Relaxed structures from a DFT study of cyclo[CH2CH2CH2CH2CH] adsorbed on Si-terminated hexagonal MoSi2(10-11)

They can include metastable forms and reference structures, such as a clean host or a free molecule. Learned potentials proposed many of the starting structures, and made any amorphous part.

A slab (C5H9Mo18Si42), relaxed in rev-vdW-DF2 with the first 27 atoms held:
74
Lattice="10.3614 0 0 -1.1248 10.3002 0 0 0 25" pbc="T T F"
Si 4.466 0.665 6
Si 9.451 2.389 6.018
Si 7.545 4.098 6
Si 2.169 5.822 6.018
Si 0.262 7.532 6
Si 5.248 9.255 6.018
Si 1.502 1.751 6.596
Si 4.58 5.184 6.596
Si 7.659 8.617 6.596
Si 7.383 1.099 7.139
Mo 5.476 2.832 7.148
Si 0.1 4.532 7.139
Mo 8.555 6.265 7.148
Si 3.179 7.965 7.139
Mo 1.273 9.699 7.148
Mo 9.818 0.487 7.717
Mo 2.536 3.92 7.717
Mo 5.614 7.354 7.717
Si 3.408 1.566 8.296
Mo 8.417 3.292 8.287
Si 6.487 4.999 8.296
Mo 1.134 6.726 8.287
Si -0.796 8.433 8.296
Mo 4.213 10.159 8.287
Si 0.491 2.657 8.839
Si 3.57 6.09 8.839
Si 6.649 9.524 8.839
Si 1.385 0.373 9.375
Si 6.36 2.084 9.424
Si 4.469 3.806 9.386
Si 9.454 5.542 9.426
Si 7.544 7.237 9.377
Si 2.162 8.984 9.418
Si 8.776 1.475 10.08
Si 1.486 4.904 10.07
Si 4.562 8.34 10.062
Mo 2.341 2.552 10.48
Si 7.381 4.239 10.504
Mo 8.503 9.423 10.48
Si 4.28 0.831 10.588
Mo 5.406 5.979 10.563
Si 0.064 7.706 10.575
Mo 2.469 7.073 11.136
Mo 6.709 0.187 11.178
Mo 9.794 3.62 11.187
Mo 5.269 3.032 11.624
Mo 8.36 6.478 11.611
Mo 1.062 9.917 11.604
Si 0.32 1.272 11.829
Si 3.363 4.699 11.808
Si 6.465 8.124 11.827
Si 7.688 2.373 12.229
Si 0.401 5.845 12.219
Si 3.45 9.244 12.227
Si 6.608 4.946 12.712
Si 3.22 1.715 12.818
Si 1.525 3.449 12.845
Si 4.447 7.003 12.793
Si 9.409 8.601 12.823
Si 7.653 10.292 12.835
H 4.403 5.439 14.727
C 4.413 6.539 14.662
H 2.265 7.14 14.693
H 5.474 9.255 14.899
H 6.552 7.093 14.982
H 3.154 9.33 15.074
C 3.16 7.149 15.336
C 5.57 7.16 15.474
C 5.126 8.611 15.725
C 3.576 8.577 15.761
H 2.921 6.538 16.223
H 5.646 6.614 16.431
H 5.564 9.019 16.647
H 3.181 8.818 16.759

A slab (C5H9Mo18Si42), relaxed in rev-vdW-DF2 with the first 27 atoms held:
74
Lattice="10.3614 0 0 -1.1248 10.3002 0 0 0 25" pbc="T T F"
Si 4.466 0.665 6
Si 9.451 2.389 6.018
Si 7.545 4.098 6
Si 2.169 5.822 6.018
Si 0.262 7.532 6
Si 5.248 9.255 6.018
Si 1.502 1.751 6.596
Si 4.58 5.184 6.596
Si 7.659 8.617 6.596
Si 7.383 1.099 7.139
Mo 5.476 2.832 7.148
Si 0.1 4.532 7.139
Mo 8.555 6.265 7.148
Si 3.179 7.965 7.139
Mo 1.273 9.699 7.148
Mo 9.818 0.487 7.717
Mo 2.536 3.92 7.717
Mo 5.614 7.354 7.717
Si 3.408 1.566 8.296
Mo 8.417 3.292 8.287
Si 6.487 4.999 8.296
Mo 1.134 6.726 8.287
Si -0.796 8.433 8.296
Mo 4.213 10.159 8.287
Si 0.491 2.657 8.839
Si 3.57 6.09 8.839
Si 6.649 9.524 8.839
Si 1.386 0.37 9.377
Si 6.365 2.118 9.417
Si 4.464 3.807 9.375
Si 9.439 5.517 9.424
Si 7.547 7.239 9.386
Si 2.171 8.975 9.426
Si 8.766 1.473 10.062
Si 1.493 4.908 10.08
Si 4.564 8.337 10.07
Mo 2.345 2.556 10.48
Mo 5.42 5.986 10.48
Si 0.098 7.672 10.504
Si 4.267 0.84 10.574
Si 7.358 4.264 10.589
Mo 8.485 9.412 10.563
Mo 6.671 0.206 11.134
Mo 9.788 3.619 11.178
Mo 2.512 7.053 11.187
Mo 5.265 3.05 11.604
Mo 8.348 6.466 11.624
Mo 1.077 9.912 11.611
Si 0.306 1.256 11.826
Si 3.398 4.705 11.83
Si 6.442 8.133 11.81
Si 7.654 2.375 12.227
Si 0.405 5.806 12.229
Si 3.479 9.278 12.217
Si -0.67 8.377 12.713
Si 8.645 0.133 12.791
Si 3.252 1.733 12.823
Si 1.495 3.423 12.837
Si 6.3 5.149 12.818
Si 4.604 6.883 12.845
H 6.432 0.064 14.66
H 7.594 8.864 14.724
C 7.5 9.961 14.658
H 9.405 2.462 14.901
H 0.336 0.416 14.993
H 7.085 2.319 15.103
C 7.312 0.145 15.32
C 9.711 0.389 15.479
C 9.126 1.789 15.729
C 7.586 1.599 15.771
H 5.989 9.8 16.193
H 8.709 10.15 16.436
H 9.523 2.24 16.649
H 7.179 1.776 16.777

A slab (C5H9Mo18Si42), relaxed in rev-vdW-DF2 with the first 27 atoms held:
74
Lattice="10.3614 0 0 -1.1248 10.3002 0 0 0 25" pbc="T T F"
Si 4.466 0.665 6
Si 9.451 2.389 6.018
Si 7.545 4.098 6
Si 2.169 5.822 6.018
Si 0.262 7.532 6
Si 5.248 9.255 6.018
Si 1.502 1.751 6.596
Si 4.58 5.184 6.596
Si 7.659 8.617 6.596
Si 7.383 1.099 7.139
Mo 5.476 2.832 7.148
Si 0.1 4.532 7.139
Mo 8.555 6.265 7.148
Si 3.179 7.965 7.139
Mo 1.273 9.699 7.148
Mo 9.818 0.487 7.717
Mo 2.536 3.92 7.717
Mo 5.614 7.354 7.717
Si 3.408 1.566 8.296
Mo 8.417 3.292 8.287
Si 6.487 4.999 8.296
Mo 1.134 6.726 8.287
Si -0.796 8.433 8.296
Mo 4.213 10.159 8.287
Si 0.491 2.657 8.839
Si 3.57 6.09 8.839
Si 6.649 9.524 8.839
Si 1.387 0.37 9.377
Si 6.364 2.12 9.416
Si 4.463 3.808 9.376
Si 9.438 5.515 9.425
Si 7.548 7.239 9.387
Si 2.171 8.975 9.425
Si 8.762 1.475 10.064
Si 1.492 4.907 10.08
Si 4.564 8.336 10.068
Mo 2.344 2.555 10.48
Mo 5.42 5.987 10.481
Si 0.097 7.673 10.503
Si 4.266 0.84 10.573
Si 7.36 4.262 10.593
Mo 8.487 9.411 10.561
Mo 6.668 0.208 11.127
Mo 9.79 3.616 11.185
Mo 2.51 7.053 11.184
Mo 5.267 3.05 11.606
Mo 8.347 6.467 11.626
Mo 1.078 9.912 11.613
Si 0.313 1.258 11.811
Si 3.4 4.706 11.832
Si 6.439 8.133 11.812
Si 7.652 2.373 12.243
Si 0.405 5.809 12.228
Si 3.479 9.275 12.213
Si -0.665 8.376 12.716
Si 8.634 0.12 12.775
Si 3.255 1.732 12.822
Si 1.504 3.426 12.836
Si 6.296 5.151 12.819
Si 4.599 6.885 12.847
H 6.428 0.154 14.516
C 7.505 10.034 14.649
H 7.794 8.98 14.791
H 9.805 1.593 14.884
C 6.087 10.268 15.269
C 9.6 0.662 15.441
H 0.212 0.178 15.616
H 7.287 2.105 15.67
H 5.784 9.363 15.821
C 7.39 1.156 16.227
C 8.832 1.008 16.723
H 6.642 1.163 17.032
H 9.22 1.911 17.218
H 8.896 0.174 17.444

A slab (C5H9Mo18Si42), relaxed in rev-vdW-DF2 with the first 27 atoms held:
74
Lattice="10.3614 0 0 -1.1248 10.3002 0 0 0 25" pbc="T T F"
Si 4.466 0.665 6
Si 9.451 2.389 6.018
Si 7.545 4.098 6
Si 2.169 5.822 6.018
Si 0.262 7.532 6
Si 5.248 9.255 6.018
Si 1.502 1.751 6.596
Si 4.58 5.184 6.596
Si 7.659 8.617 6.596
Si 7.383 1.099 7.139
Mo 5.476 2.832 7.148
Si 0.1 4.532 7.139
Mo 8.555 6.265 7.148
Si 3.179 7.965 7.139
Mo 1.273 9.699 7.148
Mo 9.818 0.487 7.717
Mo 2.536 3.92 7.717
Mo 5.614 7.354 7.717
Si 3.408 1.566 8.296
Mo 8.417 3.292 8.287
Si 6.487 4.999 8.296
Mo 1.134 6.726 8.287
Si -0.796 8.433 8.296
Mo 4.213 10.159 8.287
Si 0.491 2.657 8.839
Si 3.57 6.09 8.839
Si 6.649 9.524 8.839
Si 1.385 0.373 9.373
Si 6.36 2.084 9.425
Si 4.47 3.808 9.387
Si 9.453 5.542 9.425
Si 7.545 7.237 9.377
Si 2.16 8.981 9.418
Si 8.775 1.474 10.078
Si 1.486 4.905 10.069
Si 4.562 8.339 10.06
Mo 2.341 2.552 10.479
Si 7.378 4.239 10.505
Mo 8.501 9.422 10.481
Si 4.28 0.834 10.583
Mo 5.408 5.982 10.563
Si 0.068 7.706 10.576
Mo 6.708 0.183 11.178
Mo 9.792 3.621 11.184
Mo 2.474 7.069 11.154
Mo 5.267 3.031 11.625
Mo 8.359 6.476 11.612
Mo 1.059 9.917 11.601
Si 0.315 1.27 11.828
Si 3.36 4.693 11.808
Si 6.473 8.13 11.817
Si 7.687 2.373 12.229
Si 0.397 5.841 12.218
Si 3.446 9.257 12.216
Si 6.609 4.945 12.715
Si 3.219 1.714 12.819
Si 1.509 3.436 12.837
Si 4.449 6.988 12.789
Si 9.407 8.598 12.823
Si 7.658 10.295 12.841
H 3.867 4.665 14.714
C 4.656 6.752 14.687
H 2.051 8.015 14.67
H 5.746 6.668 14.846
H 1.738 5.73 14.955
H 4.285 8.94 14.957
C 3.895 5.572 15.336
C 4.08 7.971 15.444
C 2.581 7.661 15.57
C 2.485 6.117 15.667
H 4.425 5.3 16.265
H 4.553 8.009 16.442
H 2.124 8.173 16.429
H 2.167 5.788 16.667

A slab (C5H9Mo18Si42), relaxed in rev-vdW-DF2 with the first 27 atoms held:
74
Lattice="10.3614 0 0 -1.1248 10.3002 0 0 0 25" pbc="T T F"
Si 4.466 0.665 6
Si 9.451 2.389 6.018
Si 7.545 4.098 6
Si 2.169 5.822 6.018
Si 0.262 7.532 6
Si 5.248 9.255 6.018
Si 1.502 1.751 6.596
Si 4.58 5.184 6.596
Si 7.659 8.617 6.596
Si 7.383 1.099 7.139
Mo 5.476 2.832 7.148
Si 0.1 4.532 7.139
Mo 8.555 6.265 7.148
Si 3.179 7.965 7.139
Mo 1.273 9.699 7.148
Mo 9.818 0.487 7.717
Mo 2.536 3.92 7.717
Mo 5.614 7.354 7.717
Si 3.408 1.566 8.296
Mo 8.417 3.292 8.287
Si 6.487 4.999 8.296
Mo 1.134 6.726 8.287
Si -0.796 8.433 8.296
Mo 4.213 10.159 8.287
Si 0.491 2.657 8.839
Si 3.57 6.09 8.839
Si 6.649 9.524 8.839
Si 1.391 0.374 9.387
Si 6.375 2.109 9.425
Si 4.466 3.804 9.377
Si 9.443 5.548 9.418
Si 7.543 7.239 9.373
Si 2.157 8.951 9.425
Si 8.768 1.472 10.069
Si 1.483 4.906 10.06
Si 4.571 8.341 10.078
Si 4.3 0.806 10.505
Mo 5.422 5.989 10.481
Mo 8.499 9.418 10.479
Mo 2.329 2.548 10.564
Si 7.35 4.272 10.576
Si 0.076 7.701 10.583
Mo 6.714 0.188 11.185
Mo 9.757 3.636 11.154
Mo 2.505 7.05 11.178
Mo 5.281 3.043 11.611
Mo 8.342 6.484 11.602
Mo 1.064 9.898 11.625
Si 0.282 1.261 11.808
Si 3.394 4.696 11.816
Si 6.473 8.136 11.828
Si 7.679 2.408 12.218
Si 0.367 5.824 12.216
Si 3.483 9.241 12.229
Si 3.531 1.512 12.716
Si 8.793 0.003 12.838
Si 1.371 3.557 12.791
Si 6.328 5.164 12.823
Si 4.58 6.862 12.841
Si 9.377 8.58 12.819
H 0.792 1.236 14.728
C 1.579 3.324 14.691
H 9.331 4.598 14.683
H 2.669 3.239 14.849
H 9.027 2.311 14.946
H 1.21 5.513 14.957
C 0.818 2.147 15.344
C 1.005 4.546 15.446
C 9.867 4.237 15.577
C 9.768 2.693 15.667
H 1.344 1.883 16.277
H 1.48 4.585 16.442
H 9.417 4.745 16.442
H 9.439 2.359 16.662
